Relaxed structures: P-3m1 CaMg2As2(0001) on I-42d AgGaTe2(101)

8 cells of CaMg2As2(0001) on 3 of AgGaTe2(101), with [1-100] along [11-1]; the film is strained by +1.0% and −1.8% in the plane and +0.3% along its normal. The learned potential PET-MAD placed the film on the substrate, for up to three pairs of terminations. DFT then relaxed up to 6 Å on each side of the interface, with the rest of the substrate held and the rest of the film rigid, and the same atoms of each slab alone.

The interface (24 Ag, 48 As, 24 Ca, 24 Ga, 48 Mg and 48 Te atoms), relaxed in r2SCAN+rVV10:
216
Lattice="-3.1598 6.8112 0 -15.799 -6.8112 0 0 0 56" pbc="T T F"
Te -14.139 -5.548 6.928
Te -10.979 1.263 6.928
Te -4.66 1.263 6.928
Te -14.206 -1.323 7.868
Te -7.886 -1.323 7.868
Te -4.727 5.488 7.868
Ga -13.032 -3.6 8.138
Ga -9.872 3.211 8.138
Ga -3.552 3.211 8.138
Ga -15.827 -6.21 8.796
Ga -12.667 0.601 8.796
Ga -6.348 0.601 8.796
Te -10.935 -4.075 9.559
Te -7.775 2.736 9.559
Te -1.456 2.736 9.559
Ag -15.658 -1.855 10.175
Ag -9.338 -1.854 10.175
Ag -6.178 4.957 10.175
Te -17.527 0.058 10.935
Te -11.207 0.058 10.935
Te -4.888 0.058 10.935
Ag -12.67 -4.686 11.639
Ag -9.51 2.125 11.639
Ag -3.191 2.126 11.639
Te -14.219 -2.536 12.454
Te -7.9 -2.535 12.454
Te -4.74 4.276 12.454
Ga -12.639 -0.518 13.055
Ga -6.32 -0.518 13.055
Ga -3.16 6.293 13.055
Te -14.107 1.551 13.754
Te -7.788 1.551 13.754
Te -1.468 1.551 13.754
Ga -15.799 -3.191 14.454
Ga -9.479 -3.191 14.454
Ga -6.32 3.62 14.454
Te -17.379 -1.173 15.055
Te -11.059 -1.174 15.055
Te -4.74 -1.173 15.055
Ag -15.799 0.948 15.854
Ag -9.479 0.948 15.854
Ag -3.16 0.948 15.854
Te -14.331 -3.794 16.554
Te -11.171 3.017 16.554
Te -4.852 3.017 16.554
Ag -12.639 -1.725 17.253
Ag -6.32 -1.725 17.253
Ag -3.16 5.086 17.253
Te -14.219 0.396 18.052
Te -7.899 0.396 18.052
Te -1.58 0.396 18.052
Ga -15.799 -4.398 18.653
Ga -12.639 2.414 18.653
Ga -6.32 2.414 18.653
Te -17.267 -2.328 19.353
Te -10.947 -2.328 19.353
Te -7.788 4.483 19.353
Ga -15.799 -0.259 20.053
Ga -9.479 -0.259 20.053
Ga -3.16 -0.259 20.053
Te -14.219 -5.053 20.653
Te -11.059 1.758 20.653
Te -4.74 1.758 20.653
Ag -12.639 -2.932 21.452
Ag -9.479 3.88 21.452
Ag -3.16 3.879 21.452
Te -14.331 -0.863 22.152
Te -8.011 -0.863 22.152
Te -4.852 5.949 22.152
Ag -15.799 -5.604 22.852
Ag -12.639 1.207 22.852
Ag -6.32 1.207 22.852
Te -17.254 -3.394 23.508
Te -11.029 -3.418 23.605
Te -7.861 3.333 23.571
Ga -6.354 5.384 24.248
Ga -15.759 -1.364 24.284
Ga -9.474 -1.399 24.302
Te -17.276 0.669 24.989
Te -4.67 0.582 25.065
Te -11.088 0.53 25.151
Ga -3.011 2.627 25.415
Ga -9.465 2.588 25.522
Ga -12.675 -3.999 25.555
Te -7.61 -1.977 26.12
Te -4.589 4.651 26.122
Te -14.297 -2.025 26.354
Ag -18.917 -0.014 27.094
Te -8.008 1.823 27.517
Te -11.211 -4.574 27.56
Te -1.855 1.966 27.629
Ag -12.573 -0.054 27.726
Ag -5.632 -0.055 27.723
Ag -16.777 -2.029 27.902
Ag -9.27 -2.594 28.14
Ag -5.598 3.089 28.115
Mg -11.907 -2.428 29.726
Mg -15.461 0.532 29.695
Mg -8.091 -0.309 29.771
Mg -3.79 1.239 29.76
Mg -7.777 3.635 29.81
Mg -15.851 -4.008 29.905
Mg -3.706 5.484 29.922
Mg -11.382 2.031 29.983
As -5.489 -0.736 30.271
As -16.929 -1.568 30.442
As -12.904 -0.035 30.39
As -5.103 3.424 30.637
As -9.389 -2.474 30.689
As -13.433 -4.202 30.805
As -1.476 0.87 30.93
As -9.063 1.764 31.054
Ca -10.914 -4.479 32.445
Ca -14.385 -1.929 32.387
Ca -2.999 -1.091 32.431
Ca -6.525 1.471 32.443
Ca -14.8 -6.17 32.492
Ca -6.922 -2.745 32.48
Ca -10.494 -0.26 32.48
Ca -2.583 3.16 32.465
As -15.876 -3.895 34.227
As -11.927 -2.213 34.222
As -7.964 -0.516 34.235
As -15.466 0.328 34.201
As -4.034 1.188 34.212
As -11.554 2.047 34.219
As -7.573 3.762 34.224
As -3.624 5.436 34.219
Mg -13.39 -4.213 35.048
Mg -9.44 -2.51 35.048
Mg -16.945 -1.658 35.048
Mg -5.49 -0.807 35.048
Mg -12.995 0.045 35.048
Mg -1.541 0.896 35.048
Mg -9.045 1.747 35.048
Mg -5.095 3.45 35.048
Mg -15.874 -3.913 36.949
Mg -11.924 -2.21 36.949
Mg -7.974 -0.507 36.949
Mg -15.479 0.344 36.949
Mg -4.025 1.196 36.949
Mg -11.529 2.047 36.949
Mg -7.579 3.75 36.949
Mg -3.63 5.453 36.949
As -13.388 -4.21 37.773
As -9.438 -2.507 37.773
As -16.942 -1.655 37.773
As -5.488 -0.804 37.773
As -12.993 0.047 37.773
As -1.538 0.899 37.773
As -9.043 1.75 37.773
As -5.093 3.453 37.773
Ca -14.829 -6.191 39.559
Ca -10.88 -4.488 39.559
Ca -6.93 -2.785 39.559
Ca -14.434 -1.934 39.559
Ca -2.98 -1.082 39.559
Ca -10.485 -0.231 39.559
Ca -6.535 1.472 39.559
Ca -2.585 3.175 39.559
As -15.875 -3.915 41.344
As -11.925 -2.212 41.344
As -7.976 -0.509 41.344
As -15.48 0.342 41.344
As -4.026 1.194 41.344
As -11.53 2.045 41.344
As -7.581 3.748 41.344
As -3.631 5.451 41.344
Mg -13.39 -4.213 42.167
Mg -9.44 -2.51 42.167
Mg -16.945 -1.658 42.167
Mg -5.49 -0.807 42.167
Mg -12.995 0.045 42.167
Mg -1.541 0.896 42.167
Mg -9.045 1.747 42.167
Mg -5.095 3.45 42.167
Mg -15.874 -3.913 44.068
Mg -11.924 -2.21 44.068
Mg -7.974 -0.507 44.068
Mg -15.479 0.344 44.068
Mg -4.025 1.196 44.068
Mg -11.529 2.047 44.068
Mg -7.579 3.75 44.068
Mg -3.63 5.453 44.068
As -13.387 -4.21 44.891
As -9.437 -2.507 44.891
As -16.941 -1.655 44.891
As -5.487 -0.804 44.891
As -12.992 0.047 44.891
As -1.537 0.899 44.891
As -9.042 1.75 44.891
As -5.092 3.453 44.891
Ca -14.829 -6.189 46.647
Ca -10.879 -4.487 46.647
Ca -6.929 -2.784 46.647
Ca -14.433 -1.932 46.647
Ca -2.979 -1.081 46.647
Ca -10.484 -0.23 46.647
Ca -6.534 1.473 46.647
Ca -2.584 3.176 46.647
As -15.874 -3.911 48.485
As -11.924 -2.208 48.485
As -7.974 -0.505 48.485
As -15.479 0.346 48.485
As -4.024 1.198 48.485
As -11.529 2.049 48.485
As -7.579 3.752 48.485
As -3.63 5.455 48.485
Mg -13.389 -4.208 49.116
Mg -9.44 -2.505 49.116
Mg -16.944 -1.654 49.116
Mg -5.49 -0.802 49.116
Mg -12.995 0.049 49.116
Mg -1.54 0.901 49.116
Mg -9.045 1.752 49.116
Mg -5.095 3.455 49.116

The strained slab of P-3m1 CaMg2As2(0001) alone (48 As, 24 Ca and 48 Mg atoms), relaxed in r2SCAN+rVV10:
120
Lattice="-3.1598 6.8112 0 -15.799 -6.8112 0 0 0 33.6" pbc="T T F"
Mg -15.873 -3.911 7.242
Mg -11.924 -2.205 7.244
Mg -7.974 -0.505 7.243
Mg -15.479 0.347 7.244
Mg -4.023 1.198 7.245
Mg -11.529 2.05 7.244
Mg -7.58 3.753 7.246
Mg -3.63 5.455 7.243
As -13.387 -4.208 7.874
As -9.437 -2.507 7.875
As -16.942 -1.656 7.875
As -5.486 -0.804 7.875
As -12.992 0.049 7.876
As -1.536 0.899 7.878
As -9.043 1.749 7.877
As -5.092 3.453 7.875
Ca -14.82 -6.186 9.713
Ca -10.869 -4.483 9.712
Ca -6.919 -2.78 9.713
Ca -14.423 -1.929 9.712
Ca -2.969 -1.079 9.712
Ca -10.473 -0.225 9.712
Ca -6.523 1.476 9.713
Ca -2.574 3.18 9.713
As -15.868 -3.912 11.467
As -11.918 -2.209 11.467
As -7.968 -0.506 11.468
As -15.473 0.345 11.467
As -4.019 1.196 11.468
As -11.523 2.048 11.468
As -7.573 3.75 11.468
As -3.624 5.453 11.467
Mg -13.381 -4.208 12.29
Mg -9.432 -2.505 12.29
Mg -16.936 -1.654 12.29
Mg -5.482 -0.802 12.29
Mg -12.986 0.049 12.29
Mg -1.532 0.901 12.29
Mg -9.037 1.752 12.29
Mg -5.087 3.455 12.29
Mg -15.865 -3.908 14.191
Mg -11.915 -2.205 14.191
Mg -7.966 -0.502 14.191
Mg -15.47 0.349 14.191
Mg -4.016 1.2 14.191
Mg -11.521 2.052 14.191
Mg -7.571 3.755 14.191
Mg -3.621 5.457 14.191
As -13.379 -4.205 15.015
As -9.429 -2.502 15.015
As -16.934 -1.651 15.015
As -5.48 -0.799 15.015
As -12.984 0.052 15.015
As -1.53 0.903 15.015
As -9.034 1.755 15.015
As -5.085 3.457 15.015
Ca -14.821 -6.186 16.802
Ca -10.871 -4.483 16.802
Ca -6.921 -2.78 16.802
Ca -14.426 -1.929 16.802
Ca -2.972 -1.078 16.802
Ca -10.476 -0.226 16.802
Ca -6.526 1.476 16.802
Ca -2.577 3.179 16.802
As -15.867 -3.91 18.586
As -11.917 -2.207 18.586
As -7.967 -0.504 18.586
As -15.472 0.347 18.586
As -4.017 1.198 18.586
As -11.522 2.05 18.586
As -7.572 3.753 18.586
As -3.622 5.455 18.586
Mg -13.381 -4.208 19.409
Mg -9.432 -2.505 19.409
Mg -16.936 -1.654 19.409
Mg -5.482 -0.802 19.409
Mg -12.986 0.049 19.409
Mg -1.532 0.901 19.409
Mg -9.037 1.752 19.409
Mg -5.087 3.455 19.409
Mg -15.865 -3.908 21.31
Mg -11.915 -2.205 21.31
Mg -7.966 -0.502 21.31
Mg -15.47 0.349 21.31
Mg -4.016 1.2 21.31
Mg -11.521 2.052 21.31
Mg -7.571 3.755 21.31
Mg -3.621 5.457 21.31
As -13.378 -4.205 22.133
As -9.428 -2.502 22.133
As -16.933 -1.651 22.133
As -5.479 -0.799 22.133
As -12.983 0.052 22.133
As -1.529 0.904 22.133
As -9.033 1.755 22.133
As -5.084 3.458 22.133
Ca -14.82 -6.185 23.889
Ca -10.87 -4.482 23.889
Ca -6.92 -2.779 23.889
Ca -14.425 -1.928 23.889
Ca -2.971 -1.076 23.889
Ca -10.475 -0.225 23.889
Ca -6.525 1.478 23.889
Ca -2.576 3.181 23.889
As -15.865 -3.906 25.727
As -11.915 -2.203 25.727
As -7.966 -0.5 25.727
As -15.47 0.351 25.727
As -4.016 1.202 25.727
As -11.52 2.054 25.727
As -7.571 3.757 25.727
As -3.621 5.46 25.727
Mg -13.381 -4.203 26.358
Mg -9.431 -2.5 26.358
Mg -16.936 -1.649 26.358
Mg -5.481 -0.798 26.358
Mg -12.986 0.054 26.358
Mg -1.532 0.905 26.358
Mg -9.036 1.757 26.358
Mg -5.087 3.46 26.358

The interface (24 Ag, 48 As, 24 Ca, 24 Ga, 48 Mg and 48 Te atoms), relaxed in r2SCAN+rVV10:
216
Lattice="-3.1598 6.8112 0 -15.799 -6.8112 0 0 0 56" pbc="T T F"
Te -11.688 -2.787 6.762
Te -8.528 4.024 6.762
Te -2.209 4.024 6.762
Ag -15.964 -4.25 7.486
Ag -12.804 2.561 7.486
Ag -6.484 2.561 7.486
Ag -16.153 -1.406 8.192
Ag -9.834 -1.406 8.192
Ag -3.514 -1.406 8.192
Te -14.064 -5.615 8.674
Te -10.905 1.196 8.674
Te -4.585 1.196 8.674
Ga -12.554 -3.451 9.123
Ga -9.394 3.36 9.123
Ga -3.075 3.361 9.123
Te -14.069 -1.418 9.938
Te -7.75 -1.418 9.938
Te -4.59 5.393 9.938
Ga -15.785 -6.113 10.615
Ga -12.625 0.698 10.615
Ga -6.306 0.698 10.615
Te -11.052 -4.105 11.204
Te -7.892 2.707 11.204
Te -1.572 2.707 11.204
Ag -15.799 -1.984 12.021
Ag -9.479 -1.984 12.021
Ag -6.32 4.827 12.021
Te -17.491 0.085 12.72
Te -11.171 0.085 12.72
Te -4.852 0.085 12.72
Ag -12.639 -4.657 13.42
Ag -9.479 2.155 13.42
Ag -3.16 2.155 13.42
Te -14.219 -2.536 14.219
Te -7.9 -2.535 14.219
Te -4.74 4.276 14.219
Ga -12.639 -0.518 14.82
Ga -6.32 -0.518 14.82
Ga -3.16 6.293 14.82
Te -14.107 1.551 15.52
Te -7.788 1.551 15.52
Te -1.468 1.551 15.52
Ga -15.799 -3.191 16.219
Ga -9.479 -3.191 16.219
Ga -6.32 3.62 16.219
Te -17.379 -1.173 16.82
Te -11.059 -1.174 16.82
Te -4.74 -1.173 16.82
Ag -15.799 0.948 17.619
Ag -9.479 0.948 17.619
Ag -3.16 0.948 17.619
Te -14.331 -3.794 18.319
Te -11.171 3.017 18.319
Te -4.852 3.017 18.319
Ag -12.639 -1.725 19.019
Ag -6.32 -1.725 19.019
Ag -3.16 5.086 19.019
Te -14.219 0.396 19.817
Te -7.899 0.396 19.817
Te -1.58 0.396 19.817
Ga -15.799 -4.398 20.418
Ga -12.639 2.414 20.418
Ga -6.32 2.414 20.418
Te -17.267 -2.328 21.118
Te -10.947 -2.328 21.118
Te -7.788 4.483 21.118
Ga -15.799 -0.259 21.818
Ga -9.479 -0.259 21.818
Ga -3.16 -0.259 21.818
Te -14.219 -5.053 22.419
Te -11.059 1.758 22.419
Te -4.74 1.758 22.419
Ag -12.631 -2.959 23.227
Ag -9.483 3.879 23.271
Ag -3.076 3.84 23.358
Te -14.313 -0.881 23.874
Te -7.981 -0.75 23.856
Te -4.826 6.01 23.881
Ag -12.542 1.112 24.646
Ag -6.141 1.162 24.73
Ag -15.514 -5.734 24.846
Te -10.933 -3.535 25.317
Te -7.745 3.401 25.377
Te -1.522 3.128 25.574
Ga -9.605 -1.318 25.802
Ga -3.276 -1.134 25.918
Ga -15.721 -1.639 25.959
Ga -9.966 2.954 26.519
Te -11.014 0.653 26.929
Te -17.011 0.389 26.989
Te -4.73 0.719 27.05
Ga -12.125 -4.388 27.55
Te -13.819 -2.257 27.65
Te -7.94 -1.877 27.717
Ga -3.164 2.875 27.705
Te -4.68 5.063 27.706
Mg -13.385 -0.287 29.829
As -11.367 -4.624 29.859
Mg -9.713 -2.546 29.94
Mg -17.21 -1.493 29.919
Mg -1.854 0.531 29.936
Mg -5.651 3.503 29.943
Mg -14.103 -4.107 29.976
Mg -5.891 -0.868 29.994
Mg -9.488 1.629 30.13
As -2.853 3.024 30.15
As -6.972 1.402 30.759
As -15.269 -6.24 30.94
As -10.939 -0.388 30.867
As -7.308 -2.921 31.009
As -3.481 -1.143 31.034
As -14.941 -1.934 31.176
Ca -16.303 -4.011 32.649
Ca -8.411 -0.616 32.623
Ca -4.565 1.076 32.611
Ca -12.436 -2.169 32.685
Ca -16.024 0.252 32.684
Ca -11.839 1.914 32.674
Ca -8.018 3.651 32.66
Ca -4.154 5.483 32.692
As -13.818 -4.26 34.427
As -9.897 -2.584 34.4
As -17.416 -1.72 34.43
As -13.447 0.025 34.429
As -1.999 0.871 34.428
As -5.516 3.397 34.413
As -5.937 -0.853 34.459
As -9.475 1.683 34.461
Mg -15.301 -6.262 35.255
Mg -11.351 -4.559 35.255
Mg -7.402 -2.857 35.255
Mg -14.906 -2.005 35.255
Mg -3.452 -1.154 35.255
Mg -10.956 -0.302 35.255
Mg -7.007 1.4 35.255
Mg -3.057 3.103 35.255
Mg -13.835 -4.26 37.156
Mg -9.886 -2.557 37.156
Mg -17.39 -1.705 37.156
Mg -5.936 -0.854 37.156
Mg -13.44 -0.003 37.156
Mg -1.986 0.849 37.156
Mg -9.491 1.7 37.156
Mg -5.541 3.403 37.156
As -15.299 -6.259 37.98
As -11.349 -4.557 37.98
As -7.399 -2.854 37.98
As -14.904 -2.002 37.98
As -3.45 -1.151 37.98
As -10.954 -0.3 37.98
As -7.004 1.403 37.98
As -3.055 3.106 37.98
Ca -16.346 -3.983 39.766
Ca -12.396 -2.281 39.766
Ca -8.446 -0.578 39.766
Ca -15.951 0.274 39.766
Ca -4.496 1.125 39.766
Ca -12.001 1.976 39.766
Ca -8.051 3.679 39.766
Ca -4.102 5.382 39.766
As -13.837 -4.262 41.551
As -9.887 -2.559 41.551
As -17.391 -1.707 41.551
As -5.937 -0.856 41.551
As -13.442 -0.005 41.551
As -1.987 0.847 41.551
As -9.492 1.698 41.551
As -5.542 3.401 41.551
Mg -15.301 -6.262 42.374
Mg -11.351 -4.559 42.374
Mg -7.402 -2.857 42.374
Mg -14.906 -2.005 42.374
Mg -3.452 -1.154 42.374
Mg -10.956 -0.302 42.374
Mg -7.007 1.4 42.374
Mg -3.057 3.103 42.374
Mg -13.835 -4.26 44.275
Mg -9.886 -2.557 44.275
Mg -17.39 -1.705 44.275
Mg -5.936 -0.854 44.275
Mg -13.44 -0.003 44.275
Mg -1.986 0.849 44.275
Mg -9.491 1.7 44.275
Mg -5.541 3.403 44.275
As -15.298 -6.259 45.098
As -11.348 -4.556 45.098
As -7.398 -2.854 45.098
As -14.903 -2.002 45.098
As -3.449 -1.151 45.098
As -10.953 -0.299 45.098
As -7.003 1.403 45.098
As -3.054 3.106 45.098
Ca -16.345 -3.982 46.854
Ca -12.395 -2.279 46.854
Ca -8.445 -0.577 46.854
Ca -15.95 0.275 46.854
Ca -4.495 1.126 46.854
Ca -12 1.978 46.854
Ca -8.05 3.68 46.854
Ca -4.101 5.383 46.854
As -13.835 -4.258 48.692
As -9.886 -2.555 48.692
As -17.39 -1.703 48.692
As -5.936 -0.852 48.692
As -13.44 0 48.692
As -1.986 0.851 48.692
As -9.491 1.702 48.692
As -5.541 3.405 48.692
Mg -15.301 -6.257 49.323
Mg -11.351 -4.555 49.323
Mg -7.401 -2.852 49.323
Mg -14.906 -2.001 49.323
Mg -3.452 -1.149 49.323
Mg -10.956 -0.298 49.323
Mg -7.006 1.405 49.323
Mg -3.057 3.108 49.323
